Relaxed structures from a DFT study of these cases:
- Ge in place of one Ta atom 0.8 Å below the Si-terminated TaSi2(10-12) surface
- Ge in place of one Ta atom 1.2 Å below the Si-terminated TaSi2(10-12) surface
- Ge in place of one Ta atom 3.3 Å below the Si-terminated TaSi2(10-12) surface
- Ge in place of one Ta atom 4.2 Å below the Si-terminated TaSi2(10-12) surface

They can include metastable forms, forms that only their symmetry keeps from distorting, and reference structures, such as a clean host or a free molecule. Many lattices were held, and may come from another functional. Learned potentials proposed many of the starting structures, and made any amorphous part.

A slab (1 Ge, 52 Si and 23 Ta atoms), relaxed in rev-vdW-DF2 with the first 24 atoms held:
76
Lattice="9.6002 0 0 0 10.607 0 0 0 23.9" pbc="T T F"
Si 1.147 6.573 5.538
Si 5.947 6.573 5.538
Si 3.547 10.157 5.5
Si 8.347 10.157 5.5
Si 2.4 2.47 5.988
Si 7.2 2.47 5.988
Si 3.654 5.536 6.361
Si 8.454 5.536 6.361
Ta 1.2 9.047 6.38
Ta 6 9.047 6.38
Ta 0 1.433 6.81
Ta 4.8 1.433 6.81
Ta 1.2 4.425 7.24
Ta 6 4.425 7.24
Si 3.654 7.937 7.259
Si 8.454 7.937 7.259
Si 2.4 0.395 7.632
Si 7.2 0.395 7.632
Si 3.547 3.315 8.12
Si 8.347 3.315 8.12
Si 1.147 6.899 8.082
Si 5.947 6.899 8.082
Si 0 9.819 8.569
Si 4.8 9.819 8.569
Si 1.254 2.264 8.927
Si 6.057 2.263 8.922
Ta 3.592 5.794 8.977
Ta 8.396 5.792 8.992
Ta 2.394 8.764 9.411
Ta 7.19 8.78 9.41
Ta 3.597 1.16 9.832
Ta 8.396 1.154 9.818
Si 1.252 4.679 9.816
Si 6.053 4.667 9.83
Si 4.798 7.758 10.234
Si 0.004 7.768 10.255
Si 1.145 0.039 10.709
Si 5.928 0.057 10.702
Si 3.543 3.659 10.653
Si 8.343 3.653 10.664
Si 7.15 6.581 11.139
Si 2.372 6.609 11.155
Ta 1.203 2.546 11.544
Ta 6.032 2.545 11.54
Si 3.637 9.627 11.555
Si 8.432 9.635 11.558
Ta 9.595 5.552 11.93
Ta 4.795 5.556 11.962
Si 3.65 1.427 12.433
Si 8.484 1.448 12.416
Ta 1.134 8.528 12.549
Ta 5.992 8.512 12.471
Si 2.384 4.497 12.756
Si 7.269 4.502 12.917
Si 1.128 0.473 13.226
Si 5.933 0.398 13.267
Si 3.46 7.4 13.333
Si 8.27 7.381 13.29
Si 4.741 3.36 13.577
Si 9.523 3.476 13.735
Ta 3.564 9.881 14.111
Ta 8.35 9.927 14.095
Si 1.277 6.3 14.187
Si 5.905 6.395 14.217
Ta 7.178 2.26 14.465
Ta 2.382 2.357 14.48
Ta 3.573 5.223 14.922
Si 6.006 9.051 15.158
Si 1.218 9.76 15.308
Si 4.863 1.04 15.4
Si 0.016 1.37 15.366
Si 9.471 7.816 15.354
Si 1.098 4.304 15.711
Ge 7.321 4.77 15.699
Si 4.088 7.676 15.705
Si 5.123 3.337 15.928

A slab (1 Ge, 52 Si and 23 Ta atoms), relaxed in rev-vdW-DF2 with the first 24 atoms held:
76
Lattice="9.6002 0 0 0 10.607 0 0 0 23.9" pbc="T T F"
Si 1.147 6.573 5.538
Si 5.947 6.573 5.538
Si 3.547 10.157 5.5
Si 8.347 10.157 5.5
Si 2.4 2.47 5.988
Si 7.2 2.47 5.988
Si 3.654 5.536 6.361
Si 8.454 5.536 6.361
Ta 1.2 9.047 6.38
Ta 6 9.047 6.38
Ta 0 1.433 6.81
Ta 4.8 1.433 6.81
Ta 1.2 4.425 7.24
Ta 6 4.425 7.24
Si 3.654 7.937 7.259
Si 8.454 7.937 7.259
Si 2.4 0.395 7.632
Si 7.2 0.395 7.632
Si 3.547 3.315 8.12
Si 8.347 3.315 8.12
Si 1.147 6.899 8.082
Si 5.947 6.899 8.082
Si 0 9.819 8.569
Si 4.8 9.819 8.569
Si 1.256 2.265 8.927
Si 6.053 2.261 8.93
Ta 3.588 5.792 8.978
Ta 8.397 5.788 8.985
Ta 2.392 8.763 9.422
Ta 7.186 8.778 9.407
Ta 3.593 1.163 9.832
Ta 8.398 1.153 9.819
Si 1.249 4.668 9.818
Si 6.048 4.664 9.828
Si 0.003 7.763 10.25
Si 4.793 7.756 10.222
Si 1.146 0.047 10.708
Si 5.93 0.064 10.707
Si 8.326 3.644 10.687
Si 3.562 3.652 10.664
Si 7.151 6.571 11.123
Si 2.376 6.601 11.156
Ta 6.004 2.552 11.549
Ta 1.203 2.547 11.551
Si 3.637 9.642 11.565
Si 8.431 9.637 11.554
Ta 0 5.542 11.93
Ta 4.8 5.55 11.966
Si 3.66 1.446 12.432
Si 8.475 1.449 12.414
Ta 5.992 8.509 12.423
Ta 1.136 8.529 12.538
Si 2.429 4.488 12.749
Si 7.249 4.489 12.942
Si 1.128 0.455 13.233
Si 8.283 7.381 13.238
Si 5.945 0.373 13.29
Si 3.48 7.415 13.323
Si 9.516 3.472 13.744
Si 4.801 3.247 13.815
Si 1.296 6.292 14.149
Ta 3.567 9.905 14.144
Ta 8.361 9.874 14.113
Si 5.917 6.473 14.194
Ta 2.353 2.333 14.487
Ta 7.197 2.259 14.468
Ta 3.628 5.239 14.918
Si 5.994 9.079 15.115
Si 1.205 9.64 15.29
Si 4.897 1.224 15.376
Si 0.017 1.316 15.355
Si 9.388 7.725 15.414
Si 6.284 4.488 15.536
Si 1.22 4.355 15.713
Si 4.083 7.695 15.689
Ge 8.641 5.505 16.443

A slab (1 Ge, 52 Si and 23 Ta atoms), relaxed in rev-vdW-DF2 with the first 24 atoms held:
76
Lattice="9.6002 0 0 0 10.607 0 0 0 23.9" pbc="T T F"
Si 1.147 6.573 5.538
Si 5.947 6.573 5.538
Si 3.547 10.157 5.5
Si 8.347 10.157 5.5
Si 2.4 2.47 5.988
Si 7.2 2.47 5.988
Si 3.654 5.536 6.361
Si 8.454 5.536 6.361
Ta 1.2 9.047 6.38
Ta 6 9.047 6.38
Ta 0 1.433 6.81
Ta 4.8 1.433 6.81
Ta 1.2 4.425 7.24
Ta 6 4.425 7.24
Si 3.654 7.937 7.259
Si 8.454 7.937 7.259
Si 2.4 0.395 7.632
Si 7.2 0.395 7.632
Si 3.547 3.315 8.12
Si 8.347 3.315 8.12
Si 1.147 6.899 8.082
Si 5.947 6.899 8.082
Si 0 9.819 8.569
Si 4.8 9.819 8.569
Si 1.254 2.264 8.926
Si 6.057 2.263 8.923
Ta 3.592 5.794 8.977
Ta 8.396 5.792 8.992
Ta 2.394 8.764 9.411
Ta 7.189 8.78 9.41
Ta 3.596 1.16 9.832
Ta 8.396 1.154 9.818
Si 1.253 4.679 9.816
Si 6.053 4.667 9.831
Si 4.797 7.758 10.235
Si 0.004 7.768 10.254
Si 1.145 0.039 10.708
Si 5.928 0.056 10.705
Si 3.544 3.659 10.654
Si 8.344 3.652 10.664
Si 7.15 6.581 11.139
Si 2.373 6.608 11.156
Ta 1.203 2.545 11.542
Ta 6.032 2.544 11.542
Si 3.637 9.626 11.555
Si 8.432 9.635 11.556
Ta 9.596 5.55 11.928
Ta 4.796 5.556 11.965
Si 3.65 1.426 12.435
Si 8.484 1.447 12.415
Ta 1.135 8.529 12.547
Ta 5.991 8.51 12.472
Si 2.383 4.496 12.753
Si 7.27 4.502 12.913
Si 1.13 0.472 13.226
Si 5.931 0.395 13.272
Si 3.462 7.4 13.334
Si 8.272 7.38 13.288
Si 4.741 3.357 13.583
Si 9.525 3.471 13.73
Ta 3.566 9.881 14.112
Ta 8.349 9.926 14.094
Si 1.279 6.304 14.181
Si 5.912 6.388 14.228
Ta 7.178 2.259 14.463
Ta 2.379 2.358 14.481
Ta 3.569 5.222 14.921
Si 6.008 9.05 15.161
Si 1.219 9.758 15.307
Si 4.852 1.056 15.398
Si 0.015 1.364 15.364
Si 9.473 7.816 15.353
Si 1.096 4.309 15.707
Ge 7.391 4.761 15.689
Si 4.09 7.675 15.705
Si 5.147 3.36 15.928

A slab (1 Ge, 52 Si and 23 Ta atoms), relaxed in rev-vdW-DF2 with the first 24 atoms held:
76
Lattice="9.6002 0 0 0 10.607 0 0 0 23.9" pbc="T T F"
Si 1.147 6.573 5.538
Si 5.947 6.573 5.538
Si 3.547 10.157 5.5
Si 8.347 10.157 5.5
Si 2.4 2.47 5.988
Si 7.2 2.47 5.988
Si 3.654 5.536 6.361
Si 8.454 5.536 6.361
Ta 1.2 9.047 6.38
Ta 6 9.047 6.38
Ta 0 1.433 6.81
Ta 4.8 1.433 6.81
Ta 1.2 4.425 7.24
Ta 6 4.425 7.24
Si 3.654 7.937 7.259
Si 8.454 7.937 7.259
Si 2.4 0.395 7.632
Si 7.2 0.395 7.632
Si 3.547 3.315 8.12
Si 8.347 3.315 8.12
Si 1.147 6.899 8.082
Si 5.947 6.899 8.082
Si 0 9.819 8.569
Si 4.8 9.819 8.569
Si 1.255 2.268 8.928
Si 6.053 2.264 8.921
Ta 3.591 5.789 8.977
Ta 8.39 5.789 8.974
Ta 2.389 8.773 9.412
Ta 7.194 8.763 9.407
Ta 3.604 1.168 9.827
Ta 8.394 1.157 9.843
Si 1.244 4.683 9.82
Si 6.045 4.677 9.822
Si 9.586 7.749 10.225
Si 4.796 7.754 10.223
Si 5.941 0.043 10.699
Si 1.119 0.057 10.688
Si 8.332 3.641 10.708
Si 3.541 3.655 10.684
Si 2.374 6.577 11.144
Si 7.186 6.56 11.166
Ta 5.981 2.527 11.513
Si 3.662 9.641 11.549
Ta 1.176 2.55 11.56
Si 8.449 9.651 11.565
Ta 4.8 5.569 11.94
Ta 0.01 5.551 11.961
Si 3.64 1.44 12.415
Ta 1.196 8.528 12.413
Ta 5.98 8.538 12.416
Si 8.299 1.486 12.527
Si 2.397 4.516 12.779
Si 7.165 4.503 12.815
Si 1.11 0.413 13.198
Si 6.054 0.451 13.334
Si 3.536 7.397 13.272
Si 8.331 7.394 13.307
Si 4.904 3.259 13.798
Si 9.582 3.295 13.772
Ta 3.503 9.863 14.117
Si 6.007 6.42 14.216
Ta 8.386 9.868 14.184
Si 1.204 6.349 14.275
Ta 2.429 2.333 14.478
Ta 3.65 5.222 14.902
Ta 8.407 5.257 14.94
Si 5.911 8.889 15.024
Si 1.226 8.815 15.072
Si 4.687 1.247 15.315
Si 0.859 0.6 15.552
Si 1.173 4.325 15.73
Si 8.766 7.644 15.731
Si 3.801 7.677 15.705
Si 6.028 4.562 15.767
Ge 6.936 0.684 15.905

A slab (1 Ge, 52 Si and 23 Ta atoms), relaxed in rev-vdW-DF2 with the first 24 atoms held:
76
Lattice="9.6002 0 0 0 10.607 0 0 0 23.9" pbc="T T F"
Si 1.147 6.573 5.538
Si 5.947 6.573 5.538
Si 3.547 10.157 5.5
Si 8.347 10.157 5.5
Si 2.4 2.47 5.988
Si 7.2 2.47 5.988
Si 3.654 5.536 6.361
Si 8.454 5.536 6.361
Ta 1.2 9.047 6.38
Ta 6 9.047 6.38
Ta 0 1.433 6.81
Ta 4.8 1.433 6.81
Ta 1.2 4.425 7.24
Ta 6 4.425 7.24
Si 3.654 7.937 7.259
Si 8.454 7.937 7.259
Si 2.4 0.395 7.632
Si 7.2 0.395 7.632
Si 3.547 3.315 8.12
Si 8.347 3.315 8.12
Si 1.147 6.899 8.082
Si 5.947 6.899 8.082
Si 0 9.819 8.569
Si 4.8 9.819 8.569
Si 1.25 2.267 8.937
Si 6.048 2.258 8.945
Ta 3.57 5.773 8.965
Ta 8.384 5.784 8.981
Ta 2.392 8.769 9.417
Ta 7.202 8.77 9.371
Ta 8.398 1.172 9.826
Si 1.222 4.67 9.829
Si 6.038 4.669 9.844
Ta 3.607 1.155 9.851
Si 4.818 7.72 10.157
Si 9.57 7.768 10.211
Si 5.975 0.042 10.723
Si 1.081 0.058 10.729
Si 3.537 3.673 10.703
Si 8.325 3.658 10.694
Si 2.347 6.568 11.138
Si 7.133 6.677 11.111
Ta 5.992 2.527 11.578
Ta 1.192 2.551 11.553
Si 3.477 9.737 11.561
Si 8.418 9.653 11.567
Ta 4.758 5.603 11.991
Ta 9.553 5.577 11.968
Si 8.454 1.449 12.438
Ta 1.151 8.526 12.419
Si 3.647 1.46 12.457
Ge 5.358 8.313 12.546
Si 2.338 4.522 12.805
Si 7.136 4.543 12.781
Si 1.148 0.374 13.344
Si 8.339 7.456 13.281
Si 5.998 0.332 13.411
Si 3.229 7.305 13.405
Si 4.775 3.299 13.817
Si 9.567 3.293 13.797
Ta 3.526 9.846 14.161
Ta 8.381 9.909 14.161
Si 1.088 6.432 14.347
Si 5.934 6.322 14.448
Ta 2.366 2.314 14.5
Ta 7.17 2.337 14.499
Ta 8.348 5.273 14.902
Si 6.039 8.826 14.893
Ta 3.552 5.236 14.969
Si 1.175 8.93 15.11
Si 0.032 1.278 15.345
Si 4.811 1.308 15.333
Si 1.118 4.342 15.716
Si 3.867 7.699 15.723
Si 8.748 7.708 15.721
Si 5.918 4.275 15.784

A slab (1 Ge, 52 Si and 23 Ta atoms), relaxed in rev-vdW-DF2 with the first 24 atoms held:
76
Lattice="9.6002 0 0 0 10.607 0 0 0 23.9" pbc="T T F"
Si 1.147 6.573 5.538
Si 5.947 6.573 5.538
Si 3.547 10.157 5.5
Si 8.347 10.157 5.5
Si 2.4 2.47 5.988
Si 7.2 2.47 5.988
Si 3.654 5.536 6.361
Si 8.454 5.536 6.361
Ta 1.2 9.047 6.38
Ta 6 9.047 6.38
Ta 0 1.433 6.81
Ta 4.8 1.433 6.81
Ta 1.2 4.425 7.24
Ta 6 4.425 7.24
Si 3.654 7.937 7.259
Si 8.454 7.937 7.259
Si 2.4 0.395 7.632
Si 7.2 0.395 7.632
Si 3.547 3.315 8.12
Si 8.347 3.315 8.12
Si 1.147 6.899 8.082
Si 5.947 6.899 8.082
Si 0 9.819 8.569
Si 4.8 9.819 8.569
Si 1.248 2.262 8.93
Si 6.039 2.246 8.951
Ta 3.596 5.792 8.963
Ta 8.374 5.788 8.988
Ta 2.405 8.762 9.426
Ta 7.198 8.779 9.371
Ta 3.6 1.155 9.826
Ta 8.406 1.169 9.817
Si 1.248 4.675 9.817
Si 6.053 4.662 9.835
Si 9.566 7.755 10.207
Si 4.874 7.731 10.365
Si 1.137 0.057 10.723
Si 3.538 3.649 10.685
Si 8.332 3.655 10.674
Si 5.938 10.602 10.755
Si 2.409 6.581 11.152
Si 7.067 6.726 11.16
Ta 1.194 2.553 11.534
Si 8.43 9.641 11.548
Ta 6.009 2.503 11.583
Si 3.698 9.639 11.555
Ta 9.574 5.565 11.938
Ta 4.773 5.517 11.97
Si 3.637 1.439 12.416
Si 8.447 1.426 12.419
Ta 1.182 8.518 12.364
Si 2.355 4.526 12.779
Si 7.166 4.516 12.763
Si 8.325 7.439 13.202
Si 1.144 0.377 13.302
Si 3.539 7.442 13.307
Si 5.956 0.263 13.365
Si 4.781 3.313 13.798
Si 9.579 3.264 13.79
Ta 3.478 9.925 14.113
Ta 8.421 9.886 14.117
Si 1.159 6.417 14.22
Si 5.966 6.341 14.272
Ta 2.385 2.326 14.467
Ta 7.171 2.32 14.476
Ge 6.082 8.722 14.806
Ta 8.38 5.246 14.868
Ta 3.552 5.274 14.922
Si 1.136 8.813 15.004
Si 0.054 1.267 15.336
Si 4.77 1.226 15.383
Si 8.608 7.676 15.617
Si 1.155 4.376 15.683
Si 5.939 4.358 15.725
Si 3.337 7.841 15.806
Si 4.771 9.65 16.608

A slab (1 Ge, 52 Si and 23 Ta atoms), relaxed in rev-vdW-DF2 with the first 24 atoms held:
76
Lattice="9.6002 0 0 0 10.607 0 0 0 23.9" pbc="T T F"
Si 1.147 6.573 5.538
Si 5.947 6.573 5.538
Si 3.547 10.157 5.5
Si 8.347 10.157 5.5
Si 2.4 2.47 5.988
Si 7.2 2.47 5.988
Si 3.654 5.536 6.361
Si 8.454 5.536 6.361
Ta 1.2 9.047 6.38
Ta 6 9.047 6.38
Ta 0 1.433 6.81
Ta 4.8 1.433 6.81
Ta 1.2 4.425 7.24
Ta 6 4.425 7.24
Si 3.654 7.937 7.259
Si 8.454 7.937 7.259
Si 2.4 0.395 7.632
Si 7.2 0.395 7.632
Si 3.547 3.315 8.12
Si 8.347 3.315 8.12
Si 1.147 6.899 8.082
Si 5.947 6.899 8.082
Si 0 9.819 8.569
Si 4.8 9.819 8.569
Si 1.259 2.272 8.929
Si 5.983 2.214 8.997
Ta 3.599 5.803 8.971
Ta 8.382 5.771 8.996
Ta 2.402 8.769 9.416
Ta 7.209 8.774 9.405
Ta 3.585 1.16 9.795
Si 1.293 4.671 9.839
Si 6.021 4.68 9.844
Ta 8.413 1.15 9.857
Si 0.004 7.757 10.216
Si 4.816 7.767 10.213
Si 5.938 0.073 10.645
Si 1.164 0.06 10.725
Si 3.597 3.678 10.678
Si 8.448 3.671 10.675
Si 7.197 6.607 11.148
Si 2.406 6.587 11.154
Ta 1.262 2.56 11.561
Si 8.475 9.636 11.569
Si 3.677 9.665 11.551
Ge 6.503 2.257 11.865
Ta 0.027 5.585 11.988
Ta 4.834 5.628 11.995
Si 3.693 1.477 12.365
Ta 1.212 8.519 12.402
Ta 6.012 8.574 12.401
Si 8.747 1.347 12.545
Si 2.435 4.561 12.795
Si 7.183 4.586 12.827
Si 8.361 7.435 13.286
Si 3.566 7.457 13.287
Si 1.31 0.341 13.398
Si 6.117 0.219 13.701
Si 4.907 3.468 13.75
Si 0.091 3.354 13.801
Ta 3.677 9.921 14.111
Ta 8.501 9.874 14.182
Si 1.241 6.453 14.314
Si 6.039 6.461 14.321
Ta 2.507 2.375 14.453
Ta 7.298 2.368 14.494
Ta 3.649 5.321 14.959
Ta 8.459 5.281 14.954
Si 6.1 8.803 15.117
Si 1.306 8.871 15.053
Si 0.139 1.357 15.341
Si 4.892 1.504 15.304
Si 1.254 4.37 15.727
Si 8.723 7.697 15.704
Si 3.869 7.754 15.706
Si 6.03 4.408 15.764
